Relaxed structures: P-4m2 InGaP2(112) [zincblende (110)] on P63/mmc MoS2(0001)

2 cells of InGaP2(112) on 10 of MoS2(0001), with [1-10] along [1-100]; the film is strained by −1.1% and −2.4% in the plane and +1.4% along its normal. The learned potential PET-MAD placed the film on the substrate, for up to three pairs of terminations. DFT then relaxed up to 6 Å on each side of the interface, with the rest of the substrate held and the rest of the film rigid, and the same atoms of each slab alone.

The interface (22 Ga, 22 In, 40 Mo, 44 P and 80 S atoms), relaxed in r2SCAN+rVV10:
208
Lattice="0 5.4989 0 -15.8738 0 0 0 0 60.48" pbc="T T F"
S -14.288 0.918 7.51
S -11.113 0.918 7.51
S -7.938 0.918 7.51
S -4.763 0.918 7.51
S -1.589 0.918 7.51
S -12.7 3.667 7.51
S -9.525 3.667 7.51
S -6.351 3.667 7.51
S -3.176 3.667 7.51
S -0.001 3.667 7.51
Mo -12.701 1.833 9.066
Mo -9.527 1.833 9.066
Mo -6.352 1.833 9.066
Mo -3.177 1.833 9.066
Mo -0.002 1.833 9.066
Mo -14.289 4.583 9.066
Mo -11.114 4.583 9.066
Mo -7.939 4.583 9.066
Mo -4.764 4.583 9.066
Mo -1.59 4.583 9.066
S -14.289 0.918 10.622
S -11.114 0.918 10.622
S -7.939 0.918 10.622
S -4.764 0.918 10.622
S -1.589 0.918 10.622
S -12.701 3.668 10.622
S -9.526 3.668 10.622
S -6.352 3.668 10.622
S -3.177 3.668 10.622
S -0.002 3.668 10.622
S -12.699 1.833 13.671
S -9.524 1.833 13.671
S -6.349 1.833 13.671
S -3.175 1.833 13.671
S 0 1.833 13.671
S -14.287 4.582 13.671
S -11.112 4.582 13.671
S -7.937 4.582 13.671
S -4.762 4.582 13.671
S -1.587 4.582 13.671
Mo -14.287 0.916 15.227
Mo -11.112 0.916 15.227
Mo -7.937 0.916 15.227
Mo -4.762 0.916 15.227
Mo -1.587 0.916 15.227
Mo -12.699 3.666 15.227
Mo -9.524 3.666 15.227
Mo -6.349 3.666 15.227
Mo -3.175 3.666 15.227
Mo 0 3.666 15.227
S -12.699 1.833 16.783
S -9.524 1.833 16.783
S -6.349 1.833 16.783
S -3.175 1.833 16.783
S 0 1.833 16.783
S -14.287 4.582 16.783
S -11.112 4.582 16.783
S -7.937 4.582 16.783
S -4.762 4.582 16.783
S -1.587 4.582 16.783
S -14.287 0.916 19.873
S -11.112 0.916 19.873
S -7.937 0.916 19.873
S -4.762 0.916 19.873
S -1.587 0.916 19.873
S -12.699 3.666 19.873
S -9.524 3.666 19.873
S -6.349 3.666 19.873
S -3.175 3.666 19.873
S 0 3.666 19.873
Mo -12.699 1.833 21.428
Mo -9.524 1.833 21.428
Mo -6.349 1.833 21.428
Mo -3.175 1.833 21.428
Mo 0 1.833 21.428
Mo -14.287 4.582 21.428
Mo -11.112 4.582 21.428
Mo -7.937 4.582 21.428
Mo -4.762 4.582 21.428
Mo -1.587 4.582 21.428
S -14.287 0.916 22.984
S -11.112 0.916 22.984
S -7.937 0.916 22.984
S -4.762 0.916 22.984
S -1.587 0.916 22.984
S -12.699 3.666 22.984
S -9.524 3.666 22.984
S -6.349 3.666 22.984
S -3.175 3.666 22.984
S 0 3.666 22.984
S -12.697 1.823 26.025
S -9.525 1.817 26.015
S -6.346 1.817 26.013
S -3.168 1.821 26.025
S 0 1.827 26.033
S -7.935 4.549 26.029
S -14.285 4.57 26.034
S -11.111 4.559 26.031
S -4.757 4.556 26.03
S -1.583 4.569 26.038
Mo -14.282 0.911 27.579
Mo -11.107 0.901 27.571
Mo -7.935 0.896 27.559
Mo -4.762 0.9 27.567
Mo -1.586 0.908 27.585
Mo -12.698 3.65 27.59
Mo -9.526 3.638 27.587
Mo -6.344 3.637 27.588
Mo -3.171 3.647 27.591
Mo -15.87 3.655 27.593
S -12.686 1.812 29.138
S -9.513 1.798 29.122
S -6.354 1.796 29.12
S -3.185 1.809 29.136
S -14.283 4.586 29.13
S -11.111 4.572 29.142
S -7.937 4.566 29.137
S -4.758 4.572 29.135
S -1.583 4.58 29.145
S -15.87 1.818 29.15
P -13.871 3.204 32.075
P -5.905 3.205 32.094
P -10.15 2.956 32.248
P -2.185 2.964 32.253
In -8.08 4.294 32.63
In -0.142 4.314 32.678
Ga -11.963 4.27 32.812
Ga -4.005 4.27 32.831
P -11.914 0.52 34.336
P -3.974 0.526 34.345
In -13.991 1.933 34.286
In -6.066 1.922 34.287
Ga -10.002 1.904 34.367
Ga -2.07 1.913 34.376
P -8.125 0.491 34.481
P -0.182 0.514 34.506
P -9.954 3.251 36.335
P -2.017 3.258 36.341
Ga -8.044 4.634 36.442
Ga -0.105 4.636 36.45
P -14.096 3.217 36.49
P -6.162 3.213 36.488
In -12.039 4.644 36.456
In -4.107 4.643 36.458
P -7.989 0.502 38.376
P -0.052 0.502 38.376
Ga -14.03 1.898 38.462
In -10.055 1.91 38.469
Ga -6.093 1.898 38.462
In -2.118 1.91 38.469
P -12.128 0.512 38.554
P -4.191 0.512 38.554
P -13.967 3.251 40.41
P -6.03 3.251 40.41
Ga -12.071 4.647 40.495
Ga -4.134 4.647 40.495
In -8.096 4.66 40.502
In -0.159 4.66 40.502
P -10.17 3.261 40.587
P -2.233 3.261 40.587
P -12.009 0.502 42.443
P -4.072 0.502 42.443
In -14.075 1.91 42.535
Ga -10.113 1.898 42.528
In -6.138 1.91 42.535
Ga -2.176 1.898 42.528
P -8.211 0.512 42.621
P -0.275 0.512 42.621
P -10.051 3.251 44.476
P -2.114 3.251 44.476
Ga -8.155 4.647 44.561
Ga -0.218 4.647 44.561
In -12.117 4.66 44.569
In -4.18 4.66 44.569
P -14.19 3.261 44.654
P -6.253 3.261 44.654
P -8.092 0.502 46.509
P -0.155 0.502 46.509
Ga -14.133 1.898 46.595
In -10.158 1.91 46.602
Ga -6.196 1.898 46.595
In -2.221 1.91 46.602
P -12.232 0.512 46.687
P -4.295 0.512 46.687
P -14.068 3.211 48.571
P -6.131 3.211 48.571
Ga -12.178 4.627 48.601
In -8.182 4.646 48.603
Ga -4.241 4.627 48.601
In -0.245 4.646 48.603
P -10.262 3.248 48.732
P -2.325 3.248 48.732
P -12.104 0.515 50.539
P -4.168 0.515 50.539
P -8.308 0.495 50.732
P -0.371 0.495 50.732
Ga -10.203 1.893 50.706
Ga -2.266 1.893 50.706
In -14.178 1.915 50.779
In -6.241 1.915 50.779
Ga -8.272 4.241 52.261
Ga -0.335 4.241 52.261
In -12.161 4.287 52.325
In -4.224 4.287 52.325
P -10.114 2.967 52.834
P -2.177 2.967 52.834
P -14.292 3.19 53.004
P -6.355 3.19 53.004

The strained slab of P-4m2 InGaP2(112) [zincblende (110)] alone (22 Ga, 22 In and 44 P atoms), relaxed in r2SCAN+rVV10:
88
Lattice="0 5.4989 0 -15.8738 0 0 0 0 34.56" pbc="T T F"
P -13.867 3.198 6.79
P -5.932 3.196 6.789
P -10.129 2.951 6.98
P -2.194 2.953 6.981
In -8.074 4.274 7.467
In -0.138 4.274 7.467
Ga -11.96 4.241 7.567
Ga -4.026 4.242 7.568
In -13.993 1.921 9.011
In -6.056 1.921 9.01
P -11.918 0.502 9.087
P -3.981 0.502 9.088
Ga -10.015 1.897 9.107
Ga -2.078 1.897 9.108
P -8.122 0.505 9.264
P -0.185 0.506 9.264
P -9.96 3.246 11.083
P -2.023 3.246 11.084
P -14.099 3.204 11.23
P -6.162 3.203 11.23
In -12.046 4.636 11.211
Ga -8.045 4.624 11.203
In -4.109 4.636 11.211
Ga -0.108 4.624 11.204
P -7.992 0.496 13.126
P -0.055 0.496 13.126
Ga -14.033 1.892 13.211
In -10.058 1.905 13.218
Ga -6.096 1.892 13.211
In -2.121 1.905 13.218
P -12.132 0.506 13.303
P -4.195 0.506 13.303
P -13.971 3.245 15.159
P -6.034 3.245 15.159
Ga -12.075 4.641 15.244
Ga -4.138 4.641 15.244
P -10.174 3.255 15.337
P -2.236 3.255 15.337
In -8.1 4.654 15.251
In -0.163 4.654 15.251
P -12.013 0.496 17.192
P -4.076 0.496 17.192
In -14.078 1.905 17.285
Ga -10.116 1.892 17.277
In -6.142 1.905 17.285
Ga -2.179 1.892 17.277
P -8.215 0.506 17.37
P -0.278 0.506 17.37
P -10.054 3.245 19.225
P -2.117 3.245 19.225
Ga -8.158 4.641 19.311
Ga -0.221 4.641 19.311
In -12.12 4.654 19.318
In -4.183 4.654 19.318
P -14.194 3.255 19.403
P -6.257 3.255 19.403
P -8.096 0.496 21.259
P -0.159 0.496 21.259
Ga -14.137 1.892 21.344
Ga -6.2 1.892 21.344
P -12.235 0.506 21.436
P -4.298 0.506 21.436
In -10.162 1.905 21.351
In -2.225 1.905 21.351
P -14.072 3.205 23.321
P -6.135 3.205 23.321
Ga -12.181 4.622 23.35
In -8.186 4.64 23.352
Ga -4.244 4.622 23.35
In -0.249 4.64 23.352
P -10.266 3.242 23.481
P -2.329 3.242 23.481
P -12.108 0.509 25.288
P -4.171 0.509 25.288
P -8.312 0.49 25.482
P -0.375 0.49 25.482
In -14.181 1.909 25.528
Ga -10.206 1.888 25.455
In -6.245 1.909 25.528
Ga -2.269 1.888 25.455
Ga -8.275 4.235 27.011
Ga -0.338 4.235 27.011
In -12.165 4.281 27.075
In -4.228 4.281 27.075
P -10.117 2.962 27.584
P -2.18 2.962 27.584
P -14.296 3.184 27.753
P -6.359 3.184 27.753
